Relaxed structures from a DFT study of CH3CH(CH3)OH adsorbed on Mo(110) precovered with 1.7 PhEt per nm²

They can include metastable forms and reference structures, such as a clean host or a free molecule. Learned potentials proposed many of the starting structures, and made any amorphous part.

A slab (C27H38Mo100O), relaxed in rev-vdW-DF2 with the first 50 atoms held:
166
Lattice="13.6343 0 0 -4.5448 12.8545 0 0 0 25" pbc="T T F"
Mo 0 0 6
Mo 2.727 0 6
Mo 5.454 0 6
Mo 8.181 0 6
Mo 10.907 0 6
Mo -0.909 2.571 6
Mo 1.818 2.571 6
Mo 4.545 2.571 6
Mo 7.272 2.571 6
Mo 9.998 2.571 6
Mo -1.818 5.142 6
Mo 0.909 5.142 6
Mo 3.636 5.142 6
Mo 6.363 5.142 6
Mo 9.089 5.142 6
Mo -2.727 7.713 6
Mo 0 7.713 6
Mo 2.727 7.713 6
Mo 5.454 7.713 6
Mo 8.181 7.713 6
Mo -3.636 10.284 6
Mo -0.909 10.284 6
Mo 1.818 10.284 6
Mo 4.545 10.284 6
Mo 7.272 10.284 6
Mo 0.909 1.286 8.226
Mo 3.636 1.286 8.226
Mo 6.363 1.286 8.226
Mo 9.089 1.286 8.226
Mo 11.816 1.286 8.226
Mo 0 3.856 8.226
Mo 2.727 3.856 8.226
Mo 5.454 3.856 8.226
Mo 8.181 3.856 8.226
Mo 10.907 3.856 8.226
Mo -0.909 6.427 8.226
Mo 1.818 6.427 8.226
Mo 4.545 6.427 8.226
Mo 7.272 6.427 8.226
Mo 9.999 6.427 8.226
Mo -1.818 8.998 8.226
Mo 0.909 8.998 8.226
Mo 3.636 8.998 8.226
Mo 6.363 8.998 8.226
Mo 9.089 8.998 8.226
Mo -2.727 11.569 8.226
Mo 0 11.569 8.226
Mo 2.727 11.569 8.226
Mo 5.454 11.569 8.226
Mo 8.181 11.569 8.226
Mo 2.743 0.004 10.439
Mo 10.899 0.017 10.45
Mo 10.009 2.578 10.445
Mo 12.723 2.551 10.447
Mo 0.915 5.134 10.432
Mo 2.739 7.712 10.447
Mo 8.183 7.704 10.434
Mo 10.89 7.721 10.449
Mo -3.626 10.284 10.436
Mo 1.818 10.265 10.45
Mo 3.645 12.852 10.441
Mo 1.803 2.567 10.462
Mo 4.526 2.586 10.472
Mo 7.266 2.57 10.47
Mo -1.808 5.134 10.454
Mo 3.641 5.146 10.473
Mo 6.369 5.136 10.453
Mo 9.099 5.14 10.457
Mo -0.001 7.718 10.477
Mo 5.461 7.707 10.463
Mo -0.913 10.295 10.462
Mo 4.526 10.281 10.456
Mo 7.269 10.287 10.474
Mo -4.526 12.85 10.468
Mo 0.925 12.839 10.473
Mo 0.937 1.277 12.588
Mo 3.647 1.26 12.584
Mo 6.311 1.302 12.592
Mo 11.825 1.279 12.573
Mo 8.196 3.873 12.569
Mo 10.898 3.853 12.585
Mo -0.942 6.441 12.578
Mo 4.574 6.42 12.575
Mo 7.295 6.438 12.579
Mo 10.013 6.408 12.587
Mo 0.934 9.003 12.57
Mo 3.654 8.982 12.588
Mo 6.378 8.966 12.571
Mo 0.013 11.551 12.59
Mo 8.162 11.585 12.572
Mo 9.093 1.27 12.684
Mo -0.009 3.847 12.665
Mo 2.741 3.819 12.733
Mo 5.507 3.871 12.715
Mo 1.833 6.391 12.689
Mo 9.114 8.995 12.695
Mo 5.495 11.531 12.742
Mo -2.717 11.554 12.69
Mo 2.744 11.577 12.706
Mo -1.782 8.974 12.756
C 7.516 0.426 14.567
C 0.212 5.645 14.573
C 9.261 10.723 14.589
H 6.609 1.034 14.812
C 1.124 3.361 14.846
C -0.017 4.224 14.85
H -0.662 6.293 14.827
C 3.99 11.052 14.788
H 8.373 11.348 14.839
C 9.956 0.254 14.888
C 8.791 1.081 14.865
C 2.47 3.904 14.921
C 2.64 5.344 14.855
C 1.522 6.256 14.861
C 10.3 8.503 14.85
C -2.014 9.107 14.946
C 9.091 9.289 14.87
C -1.921 10.555 14.901
C -3.092 11.375 14.873
C 5.312 11.663 14.923
C 2.779 11.85 14.864
H 5.431 2.747 14.986
O 5.479 3.733 15.042
H 3.916 10.011 15.139
H 10.901 0.697 15.226
H 0.991 2.325 15.185
H 3.603 5.735 15.205
H 10.217 7.46 15.186
H 6.964 9.18 15.226
H 8.821 2.073 15.32
H -0.953 3.9 15.309
H 0.913 8.279 15.257
H -0.99 11.001 15.257
H -3.072 12.362 15.34
H 3.241 3.318 15.42
H 7.489 4.118 15.435
H 6.095 11.102 15.437
H 6.104 6.201 15.529
H -1.225 8.553 15.46
H 7.86 7.705 15.58
H 2.615 7.94 15.598
H 1.391 10.395 15.625
H 0.783 12.062 15.582
C 1.597 7.518 15.689
C 7.909 8.802 15.673
C 1.674 11.445 15.812
C 6.525 4.133 15.987
C 6.206 5.549 16.413
H 6.776 2.132 16.812
H 5.265 5.579 16.986
H 7.015 5.944 17.045
C 6.556 3.156 17.149
C 1.247 7.291 17.166
C 7.981 9.208 17.151
H 0.225 6.896 17.275
H 8.005 10.303 17.263
C 2.064 11.622 17.287
H 2.922 10.982 17.543
H 2.351 12.663 17.501
H 1.937 6.562 17.62
H 8.892 8.806 17.622
H 5.592 3.156 17.681
H 1.313 8.229 17.738
H 7.11 8.83 17.708
H 7.343 3.447 17.861
H 1.228 11.355 17.952

A slab (C27H38Mo100O), relaxed in rev-vdW-DF2 with the first 50 atoms held:
166
Lattice="13.6343 0 0 -4.5448 12.8545 0 0 0 25" pbc="T T F"
Mo 0 0 6
Mo 2.727 0 6
Mo 5.454 0 6
Mo 8.181 0 6
Mo 10.907 0 6
Mo -0.909 2.571 6
Mo 1.818 2.571 6
Mo 4.545 2.571 6
Mo 7.272 2.571 6
Mo 9.998 2.571 6
Mo -1.818 5.142 6
Mo 0.909 5.142 6
Mo 3.636 5.142 6
Mo 6.363 5.142 6
Mo 9.089 5.142 6
Mo -2.727 7.713 6
Mo 0 7.713 6
Mo 2.727 7.713 6
Mo 5.454 7.713 6
Mo 8.181 7.713 6
Mo -3.636 10.284 6
Mo -0.909 10.284 6
Mo 1.818 10.284 6
Mo 4.545 10.284 6
Mo 7.272 10.284 6
Mo 0.909 1.286 8.226
Mo 3.636 1.286 8.226
Mo 6.363 1.286 8.226
Mo 9.089 1.286 8.226
Mo 11.816 1.286 8.226
Mo 0 3.856 8.226
Mo 2.727 3.856 8.226
Mo 5.454 3.856 8.226
Mo 8.181 3.856 8.226
Mo 10.907 3.856 8.226
Mo -0.909 6.427 8.226
Mo 1.818 6.427 8.226
Mo 4.545 6.427 8.226
Mo 7.272 6.427 8.226
Mo 9.999 6.427 8.226
Mo -1.818 8.998 8.226
Mo 0.909 8.998 8.226
Mo 3.636 8.998 8.226
Mo 6.363 8.998 8.226
Mo 9.089 8.998 8.226
Mo -2.727 11.569 8.226
Mo 0 11.569 8.226
Mo 2.727 11.569 8.226
Mo 5.454 11.569 8.226
Mo 8.181 11.569 8.226
Mo 10.01 2.571 10.435
Mo 3.64 5.138 10.434
Mo 6.345 5.15 10.448
Mo 5.464 7.714 10.436
Mo 10.907 7.694 10.448
Mo -0.9 10.278 10.442
Mo 7.285 10.286 10.439
Mo 3.637 12.834 10.447
Mo 5.45 0.015 10.463
Mo 10.891 0 10.465
Mo 13.616 0.01 10.456
Mo 1.833 2.558 10.452
Mo 4.555 2.567 10.465
Mo 7.287 2.559 10.464
Mo 12.718 2.585 10.457
Mo -1.803 5.143 10.45
Mo 0.913 5.135 10.462
Mo 9.088 5.148 10.477
Mo -0.015 7.71 10.454
Mo 2.724 7.718 10.473
Mo 8.178 7.725 10.46
Mo -3.619 10.269 10.47
Mo 1.81 10.305 10.452
Mo 4.565 10.279 10.466
Mo -1.806 12.843 10.467
Mo 0.938 1.28 12.574
Mo 6.361 1.294 12.58
Mo 0.024 3.835 12.586
Mo 2.736 3.872 12.561
Mo 5.476 3.856 12.59
Mo 8.148 3.859 12.582
Mo -0.894 6.414 12.594
Mo 1.827 6.395 12.576
Mo 10.023 6.427 12.565
Mo 3.621 9.009 12.573
Mo 9.103 8.983 12.588
Mo 8.197 11.548 12.57
Mo -2.771 11.592 12.598
Mo 2.744 11.562 12.565
Mo 5.489 11.564 12.597
Mo 3.631 1.296 12.681
Mo 9.101 1.283 12.68
Mo 10.932 3.827 12.692
Mo 4.565 6.423 12.693
Mo -1.806 8.998 12.691
Mo 0.95 8.957 12.74
Mo 6.372 8.981 12.69
Mo -0.001 11.537 12.689
Mo 11.856 1.263 12.751
Mo 7.309 6.408 12.753
C 9.253 2.98 14.58
C 4.715 8.143 14.588
C -1.568 10.734 14.582
C 10.262 0.746 14.812
H 4.492 2.244 14.82
H 8.361 3.603 14.832
C 5.756 5.923 14.841
C -0.584 8.48 14.787
H 3.825 8.766 14.843
H -2.448 11.368 14.846
C 11.589 1.342 14.942
C 9.059 1.547 14.855
C 11.699 2.785 14.928
C 10.54 3.62 14.875
C 7.076 6.527 14.943
C 4.544 6.707 14.867
C 7.166 7.974 14.903
C 5.996 8.794 14.874
C 0.75 9.061 14.922
C -1.779 9.299 14.853
C 0.872 10.504 14.887
C -0.275 11.353 14.873
O 3.777 1.587 15.041
H -0.684 7.439 15.134
H 5.626 12.555 15.146
H 6.94 1.536 15.236
H 5.676 4.875 15.169
H 1.826 10.928 15.222
H -0.994 3.221 15.279
H 10.565 4.608 15.343
H 2.423 6.633 15.251
H 8.096 8.42 15.261
H 6.015 9.78 15.345
H -0.225 12.352 15.306
H 1.27 0.843 15.361
H 12.38 0.76 15.419
H 2.36 3.064 15.429
H 7.874 5.969 15.442
H 1.519 8.486 15.441
H 9.828 9.476 15.49
H 3.283 5.137 15.578
H 10.491 7.83 15.627
H 3.218 12.853 15.565
C 7.867 1.094 15.667
C 3.364 6.232 15.683
C -2.905 8.9 15.777
C 2.831 2.213 15.964
C 1.767 1.186 16.287
H 2.207 0.31 16.79
H 1.006 1.628 16.947
H 4.384 3.413 16.902
C 7.968 1.481 17.149
C 3.592 2.701 17.185
C 3.466 6.622 17.163
H 8.033 2.574 17.266
H 3.515 7.716 17.282
C -2.575 9.169 17.252
H -2.355 10.235 17.416
H 8.865 1.04 17.608
H 4.374 6.197 17.618
H -1.692 8.592 17.568
H 7.087 1.13 17.709
H 4.058 1.855 17.712
H 2.594 6.258 17.73
H 2.91 3.216 17.879
H 10.217 8.89 17.904

A slab (C24H30Mo100), relaxed in rev-vdW-DF2 with the first 50 atoms held:
154
Lattice="13.6343 0 0 -4.5448 12.8545 0 0 0 25" pbc="T T F"
Mo 0 0 6
Mo 2.727 0 6
Mo 5.454 0 6
Mo 8.181 0 6
Mo 10.907 0 6
Mo -0.909 2.571 6
Mo 1.818 2.571 6
Mo 4.545 2.571 6
Mo 7.272 2.571 6
Mo 9.998 2.571 6
Mo -1.818 5.142 6
Mo 0.909 5.142 6
Mo 3.636 5.142 6
Mo 6.363 5.142 6
Mo 9.089 5.142 6
Mo -2.727 7.713 6
Mo 0 7.713 6
Mo 2.727 7.713 6
Mo 5.454 7.713 6
Mo 8.181 7.713 6
Mo -3.636 10.284 6
Mo -0.909 10.284 6
Mo 1.818 10.284 6
Mo 4.545 10.284 6
Mo 7.272 10.284 6
Mo 0.909 1.286 8.226
Mo 3.636 1.286 8.226
Mo 6.363 1.286 8.226
Mo 9.089 1.286 8.226
Mo 11.816 1.286 8.226
Mo 0 3.856 8.226
Mo 2.727 3.856 8.226
Mo 5.454 3.856 8.226
Mo 8.181 3.856 8.226
Mo 10.907 3.856 8.226
Mo -0.909 6.427 8.226
Mo 1.818 6.427 8.226
Mo 4.545 6.427 8.226
Mo 7.272 6.427 8.226
Mo 9.999 6.427 8.226
Mo -1.818 8.998 8.226
Mo 0.909 8.998 8.226
Mo 3.636 8.998 8.226
Mo 6.363 8.998 8.226
Mo 9.089 8.998 8.226
Mo -2.727 11.569 8.226
Mo 0 11.569 8.226
Mo 2.727 11.569 8.226
Mo 5.454 11.569 8.226
Mo 8.181 11.569 8.226
Mo 10.009 2.571 10.435
Mo -1.802 5.144 10.45
Mo 3.64 5.137 10.432
Mo 5.465 7.715 10.437
Mo 10.907 7.697 10.448
Mo -0.901 10.28 10.444
Mo 7.286 10.285 10.439
Mo 3.638 12.835 10.448
Mo 5.464 0.009 10.451
Mo 13.615 0.01 10.456
Mo 1.824 2.565 10.45
Mo 4.553 2.569 10.459
Mo 7.285 2.559 10.462
Mo 12.72 2.583 10.462
Mo 0.915 5.135 10.466
Mo 9.086 5.148 10.477
Mo 6.344 5.15 10.451
Mo -0.015 7.711 10.456
Mo 2.724 7.716 10.475
Mo 8.177 7.724 10.459
Mo -3.62 10.269 10.471
Mo 1.811 10.302 10.454
Mo 4.565 10.278 10.468
Mo -1.81 12.844 10.463
Mo 6.347 12.853 10.464
Mo 0.952 1.282 12.599
Mo 3.636 1.295 12.59
Mo 6.348 1.281 12.586
Mo 0.024 3.83 12.59
Mo 2.737 3.847 12.582
Mo 5.464 3.839 12.588
Mo 8.146 3.858 12.578
Mo -0.895 6.416 12.589
Mo 1.825 6.39 12.575
Mo 10.023 6.429 12.566
Mo 3.614 9.005 12.577
Mo 9.106 8.987 12.585
Mo -2.768 11.612 12.606
Mo 2.745 11.56 12.572
Mo 5.487 11.558 12.593
Mo 8.198 11.551 12.574
Mo 9.099 1.284 12.681
Mo 11.854 1.26 12.745
Mo 10.932 3.832 12.687
Mo 4.563 6.418 12.689
Mo -1.802 9.007 12.693
Mo 0.946 8.967 12.747
Mo 6.372 8.974 12.692
Mo 0.001 11.552 12.688
Mo 7.312 6.41 12.752
C 9.263 2.988 14.575
C 4.686 8.101 14.592
C -1.578 10.768 14.586
C 10.283 0.76 14.812
H 8.37 3.607 14.831
C 5.732 5.883 14.84
C -0.578 8.523 14.812
H 3.795 8.721 14.845
H -2.461 11.402 14.848
C 11.606 1.361 14.937
C 9.075 1.554 14.854
C 11.71 2.805 14.92
C 10.547 3.634 14.87
C 7.051 6.494 14.943
C 4.521 6.665 14.869
C 7.137 7.94 14.914
C 5.966 8.758 14.873
C 0.751 9.115 14.93
C -1.778 9.333 14.858
C 0.864 10.561 14.889
C -0.292 11.4 14.879
H 5.652 12.57 15.149
H 5.652 4.836 15.166
H 2.391 6.569 15.203
H -0.67 7.485 15.165
H 1.815 10.991 15.224
H 6.964 1.56 15.287
H -0.984 3.243 15.272
H 10.568 4.621 15.337
H 8.064 8.387 15.279
H -0.254 12.396 15.325
H 12.406 0.785 15.407
H 7.85 5.936 15.439
H 1.527 8.547 15.447
H 5.979 9.74 15.35
H 9.814 9.483 15.459
H 7.779 0.01 15.574
H 3.26 5.074 15.553
H 10.498 7.847 15.607
C 7.896 1.103 15.687
C 3.327 6.172 15.654
C -2.916 8.919 15.763
C 3.39 6.567 17.136
C 8.046 1.468 17.17
C -2.617 9.19 17.244
H 8.133 2.557 17.301
H 3.426 7.661 17.255
H -2.417 10.259 17.415
H 8.95 1.005 17.596
H 4.29 6.149 17.611
H -1.732 8.625 17.574
H 2.509 6.194 17.681
H 7.177 1.124 17.751
H 10.168 8.897 17.879
